Relaxed structures: Fm-3m Ag(100) on R-3m RbLaSe2(10-14)

10 cells of Ag(100) on 2 of RbLaSe2(10-14), with [021] along [1-210]; the film is strained by +3.0% and −2.7% in the plane and −0.1% along its normal. The learned potential PET-MAD placed the film on the substrate, for up to three pairs of terminations. DFT then relaxed up to 6 Å on each side of the interface, with the rest of the substrate held and the rest of the film rigid, and the same atoms of each slab alone.

The interface (Ag60La12Rb12Se24), relaxed in r2SCAN+rVV10:
108
Lattice="8.8856 0 0 0 9.4079 0 0 0 43.2" pbc="T T F"
Se 0 1.649 7.009
Se 4.443 1.649 7.009
Rb 2.224 8.343 7.089
Rb 6.667 8.343 7.089
La 2.22 3.541 7.39
La 6.662 3.541 7.39
Se 4.439 5.635 7.397
Se 8.882 5.635 7.397
Se 2.219 3.689 10.293
Se 6.662 3.689 10.293
Rb 4.442 1.017 10.395
Rb 8.884 1.017 10.395
La 4.44 5.773 10.385
La 8.883 5.773 10.385
Se 2.215 7.802 10.583
Se 6.657 7.802 10.583
Se 0 5.765 13.425
Se 4.443 5.765 13.425
Rb 2.221 3.114 13.62
Rb 6.664 3.114 13.62
La 2.221 7.818 13.62
La 6.664 7.818 13.62
Se 0 0.463 13.814
Se 4.443 0.463 13.814
Se 2.221 7.863 16.65
Se 6.664 7.863 16.65
La 0 0.508 16.845
La 4.443 0.508 16.845
Rb 0 5.212 16.845
Rb 4.443 5.212 16.845
Se 2.221 2.561 17.04
Se 6.664 2.561 17.04
Se 0.008 0.545 19.853
Se 4.444 0.544 19.857
La 2.23 2.599 20.063
La 6.668 2.59 20.068
Rb 2.228 7.295 20.064
Rb 6.667 7.297 20.066
Se 0.003 4.649 20.24
Se 4.452 4.646 20.275
Se 2.216 2.643 23.095
Se 6.686 2.604 23.104
La 0.005 4.682 23.22
Rb 0.019 9.379 23.156
Rb 4.438 9.374 23.166
La 4.455 4.687 23.285
Se 2.227 6.72 23.496
Se 6.681 6.715 23.498
Ag 1.84 3.411 25.934
Ag 8.005 2.564 25.963
Ag 7.083 5.396 26.005
Ag 0.918 6.333 26.016
Ag 3.593 7.205 26.011
Ag 6.276 8.213 26.018
Ag 2.687 0.65 26.138
Ag 5.346 1.652 26.072
Ag 4.459 4.384 26.297
Ag 0.035 9.161 26.282
Ag 0.036 4.439 27.963
Ag 7.095 0.686 28.107
Ag 0.881 1.677 28.106
Ag 3.57 2.508 28.144
Ag 6.303 3.49 28.135
Ag 2.653 5.364 28.123
Ag 5.347 6.342 28.11
Ag 8.038 7.212 28.105
Ag 1.837 8.158 28.135
Ag 4.489 9.093 28.051
Ag 2.693 0.656 30.158
Ag 5.357 1.594 30.168
Ag 8.023 2.55 30.174
Ag 1.786 3.496 30.157
Ag 4.471 4.424 30.166
Ag 7.144 5.366 30.152
Ag 0.912 6.303 30.176
Ag 3.586 7.247 30.18
Ag 6.253 8.189 30.163
Ag 0.025 9.139 30.155
Ag 7.135 0.663 32.222
Ag 0.915 1.604 32.222
Ag 3.581 2.545 32.222
Ag 6.247 3.485 32.222
Ag 0.026 4.426 32.222
Ag 2.692 5.367 32.222
Ag 5.358 6.308 32.222
Ag 8.024 7.248 32.222
Ag 1.804 8.189 32.222
Ag 4.469 9.13 32.222
Ag 2.686 0.66 34.268
Ag 5.352 1.601 34.268
Ag 8.018 2.542 34.268
Ag 1.798 3.482 34.268
Ag 4.463 4.423 34.268
Ag 7.129 5.364 34.268
Ag 0.909 6.305 34.268
Ag 3.575 7.245 34.268
Ag 6.241 8.186 34.268
Ag 0.021 9.127 34.268
Ag 7.128 0.662 36.27
Ag 0.908 1.602 36.27
Ag 3.574 2.543 36.27
Ag 6.239 3.484 36.27
Ag 0.019 4.425 36.27
Ag 2.685 5.366 36.27
Ag 5.351 6.306 36.27
Ag 8.017 7.247 36.27
Ag 1.796 8.188 36.27
Ag 4.462 9.129 36.27

The strained slab of Fm-3m Ag(100) alone (Ag60), relaxed in r2SCAN+rVV10:
60
Lattice="8.8856 0 0 0 9.4079 0 0 0 24" pbc="T T F"
Ag 2.689 0.669 6.934
Ag 5.355 1.613 6.934
Ag 8.022 2.55 6.932
Ag 1.803 3.49 6.933
Ag 4.466 4.437 6.932
Ag 7.133 5.372 6.933
Ag 0.913 6.31 6.931
Ag 3.579 7.254 6.933
Ag 6.245 8.194 6.934
Ag 0.025 9.134 6.931
Ag 7.135 0.665 8.935
Ag 0.914 1.607 8.937
Ag 3.58 2.551 8.939
Ag 6.247 3.49 8.938
Ag 0.027 4.429 8.936
Ag 2.69 5.372 8.938
Ag 5.358 6.313 8.94
Ag 8.025 7.252 8.937
Ag 1.804 8.193 8.937
Ag 4.469 9.135 8.936
Ag 2.694 0.667 10.982
Ag 5.361 1.607 10.982
Ag 8.026 2.547 10.983
Ag 1.806 3.49 10.984
Ag 4.472 4.43 10.982
Ag 7.14 5.369 10.982
Ag 0.917 6.312 10.984
Ag 3.582 7.254 10.983
Ag 6.249 8.193 10.982
Ag 0.029 9.134 10.982
Ag 7.14 0.667 13.021
Ag 0.92 1.608 13.021
Ag 3.586 2.549 13.021
Ag 6.252 3.489 13.021
Ag 0.032 4.43 13.021
Ag 2.697 5.371 13.021
Ag 5.363 6.312 13.021
Ag 8.029 7.253 13.021
Ag 1.809 8.193 13.021
Ag 4.475 9.134 13.021
Ag 2.692 0.664 15.066
Ag 5.357 1.605 15.066
Ag 8.023 2.546 15.066
Ag 1.803 3.486 15.066
Ag 4.469 4.427 15.066
Ag 7.135 5.368 15.066
Ag 0.915 6.309 15.066
Ag 3.58 7.249 15.066
Ag 6.246 8.19 15.066
Ag 0.026 9.131 15.066
Ag 7.133 0.666 17.069
Ag 0.913 1.606 17.069
Ag 3.579 2.547 17.069
Ag 6.245 3.488 17.069
Ag 0.025 4.429 17.069
Ag 2.69 5.37 17.069
Ag 5.356 6.31 17.069
Ag 8.022 7.251 17.069
Ag 1.802 8.192 17.069
Ag 4.468 9.133 17.069
